Relaxed crystal structures

AgPdF6 (P-1), relaxed in r2SCAN:
{"group": "P-1", "cell": {"a": 4.974, "b": 5.038, "c": 10.03, "alpha": 77.07, "beta": 77.58, "gamma": 61.01}, "sites": [["Ag", "1a", 0, 0, 0], ["Ag", "1h", 0.5, 0.5, 0.5], ["Pd", "2i", 0.2019, 0.2854, 0.2497], ["F", "2i", 0.0767, 0.6718, 0.8687], ["F", "2i", 0.1379, 0.4372, 0.6328], ["F", "2i", 0.1579, 0.9507, 0.3626], ["F", "2i", 0.2608, 0.6264, 0.136], ["F", "2i", 0.4655, 0.979, 0.8659], ["F", "2i", 0.4897, 0.2317, 0.3672]]}

AgRhF6 (P-1), relaxed in r2SCAN:
{"group": "P-1", "cell": {"a": 5.034, "b": 5.101, "c": 5.551, "alpha": 65.13, "beta": 66.34, "gamma": 58.93}, "sites": [["Ag", "1f", 0.5, 0, 0.5], ["Rh", "1c", 0, 0.5, 0], ["F", "2i", 0.0481, 0.8778, 0.7774], ["F", "2i", 0.2374, 0.4355, 0.2359], ["F", "2i", 0.3847, 0.2677, 0.7788]]}

LiAgF5 (P4/n), relaxed in r2SCAN:
{"group": "P4/n", "origin": 2, "cell": {"a": 6.554, "c": 4.134}, "sites": [["Ag", "2c", 0.25, 0.25, 0.2466], ["Li", "2b", 0.25, 0.75, 0.5], ["F", "2c", 0.25, 0.25, 0.7457], ["F", "8g", 0.3355, 0.5288, 0.2447]]}

Cs2Ag2F9 (C2/m), relaxed in r2SCAN:
{"group": "I2/m", "cell": {"a": 7.448, "b": 12.146, "c": 6.575, "beta": 94.28}, "sites": [["Cs", "4g", 0, 0.266, 0], ["Ag", "4i", 0.2821, 0, 0.9291], ["F", "2a", 0, 0, 0], ["F", "8j", 0.3443, 0.111, 0.1296], ["F", "8j", 0.23, 0.1122, 0.7304]]}

Cs2Ag2F9 (I4/m), relaxed in r2SCAN:
{"group": "I4/m", "cell": {"a": 8.109, "c": 8.544}, "sites": [["Cs", "4c", 0, 0.5, 0], ["Ag", "4e", 0, 0, 0.254], ["F", "2a", 0, 0, 0], ["F", "16i", 0.0465, 0.2308, 0.2626]]}

Li3Ag3F13 (P-1), relaxed in r2SCAN:
{"group": "P-1", "cell": {"a": 4.776, "b": 5.335, "c": 9.871, "alpha": 102.47, "beta": 99.94, "gamma": 89.77}, "sites": [["Li", "1a", 0, 0, 0], ["Li", "2i", 0.4185, 0.687, 0.7077], ["Ag", "1e", 0.5, 0.5, 0], ["Ag", "2i", 0.8858, 0.1818, 0.698], ["F", "1b", 0, 0, 0.5], ["F", "2i", 0.204, 0.7196, 0.0621], ["F", "2i", 0.3665, 0.2469, 0.0903], ["F", "2i", 0.2187, 0.4096, 0.7553], ["F", "2i", 0.0903, 0.9346, 0.7936], ["F", "2i", 0.5483, 0.9691, 0.6506], ["F", "2i", 0.6859, 0.4412, 0.617]]}
